Relaxed crystal structures

Mn3Al2O8 (C2/m), relaxed in r2SCAN+U:
{"group": "C2/m", "cell": {"a": 10.057, "b": 5.801, "c": 5.824, "beta": 128.5}, "sites": [["Mn", "2a", 0, 0, 0], ["Mn", "4e", 0.25, 0.25, 0], ["Al", "4i", 0.3742, 0, 0.6596], ["O", "4i", 0.2408, 0, 0.2691], ["O", "4i", 0.2521, 0, 0.7863], ["O", "8j", 0.0039, 0.2437, 0.7803]]}

PbMn4O8 (C2/m), relaxed in r2SCAN+U:
{"group": "C2/m", "cell": {"a": 10.64, "b": 5.698, "c": 7.693, "beta": 128.12}, "sites": [["Pb", "2a", 0, 0, 0], ["Mn", "4h", 0, 0.2519, 0.5], ["Mn", "4i", 0.259, 0, 0.5154], ["O", "4i", 0.0278, 0, 0.3586], ["O", "4i", 0.4795, 0, 0.6503], ["O", "8j", 0.2316, 0.242, 0.321]]}

PbMn4O8 (C2/m), relaxed in r2SCAN+U:
{"group": "I2/m", "cell": {"a": 9.891, "b": 2.947, "c": 9.944, "beta": 91.34}, "sites": [["Pb", "2a", 0, 0, 0], ["Mn", "4i", 0.3509, 0, 0.1631], ["Mn", "4i", 0.8312, 0, 0.3529], ["O", "4i", 0.1466, 0, 0.208], ["O", "4i", 0.5465, 0, 0.1524], ["O", "4i", 0.803, 0, 0.1584], ["O", "4i", 0.822, 0, 0.5422]]}
